Relaxed structures: P6/mmm TaB2(10-11) on P6222 CrSi2(10-10)

4 cells of TaB2(10-11) on 2 of CrSi2(10-10), with [1-210] along [0001]; the film is strained by +2.5% and +2.4% in the plane and −0.6% along its normal. The learned potential PET-MAD placed the film on the substrate, for up to three pairs of terminations. DFT then relaxed up to 6 Å on each side of the interface, with the rest of the substrate held and the rest of the film rigid, and the same atoms of each slab alone.

The strained slab of P6/mmm TaB2(10-11) alone (48 B and 24 Ta atoms), relaxed in r2SCAN+rVV10:
72
Lattice="0 6.3101 0 -8.7215 0 0 0 0 24" pbc="T T F"
B -4.785 0.226 6.55
B -0.424 1.803 6.55
B -4.785 3.381 6.55
B -0.424 4.959 6.55
B -1.06 0.226 6.874
B -5.421 1.803 6.875
B -1.06 3.381 6.876
B -5.421 4.959 6.875
Ta -7.288 0.226 6.96
Ta -2.927 1.803 6.96
Ta -7.288 3.381 6.96
Ta -2.927 4.959 6.96
B -2.194 0.226 8.567
B -6.554 1.803 8.567
B -2.194 3.381 8.567
B -6.554 4.958 8.567
Ta -4.686 0.226 8.94
Ta -0.326 1.804 8.94
Ta -4.687 3.381 8.94
Ta -0.326 4.958 8.94
B -7.166 0.226 9.245
B -2.805 1.803 9.245
B -7.166 3.381 9.245
B -2.805 4.958 9.245
B -8.346 0.226 10.624
B -3.985 1.803 10.624
B -8.346 3.381 10.624
B -3.985 4.958 10.624
Ta -2.102 0.226 10.978
Ta -6.463 1.803 10.978
Ta -2.102 3.381 10.977
Ta -6.463 4.959 10.978
B -4.57 0.226 11.314
B -0.209 1.803 11.314
B -4.57 3.381 11.314
B -0.209 4.958 11.314
B -5.716 0.226 12.688
B -1.355 1.803 12.688
B -5.716 3.381 12.688
B -1.355 4.958 12.688
Ta -8.178 0.225 13.033
Ta -3.817 1.802 13.033
Ta -8.178 3.38 13.033
Ta -3.817 4.957 13.033
B -1.925 0.226 13.375
B -6.286 1.804 13.375
B -1.925 3.381 13.375
B -6.286 4.959 13.375
B -3.097 0.226 14.755
B -7.458 1.804 14.755
B -3.097 3.381 14.755
B -7.458 4.959 14.755
Ta -5.566 0.225 15.072
Ta -1.205 1.802 15.072
Ta -5.566 3.38 15.072
Ta -1.205 4.957 15.072
B -8.061 0.227 15.433
B -3.7 1.805 15.433
B -8.061 3.382 15.433
B -3.7 4.96 15.433
Ta -2.966 0.226 17.054
B -0.482 0.226 17.133
Ta -7.326 1.804 17.054
B -4.842 1.804 17.133
Ta -2.966 3.381 17.054
B -0.482 3.381 17.133
Ta -7.326 4.959 17.054
B -4.842 4.959 17.133
B -5.5 0.226 17.443
B -1.14 1.804 17.443
B -5.5 3.381 17.443
B -1.14 4.959 17.443
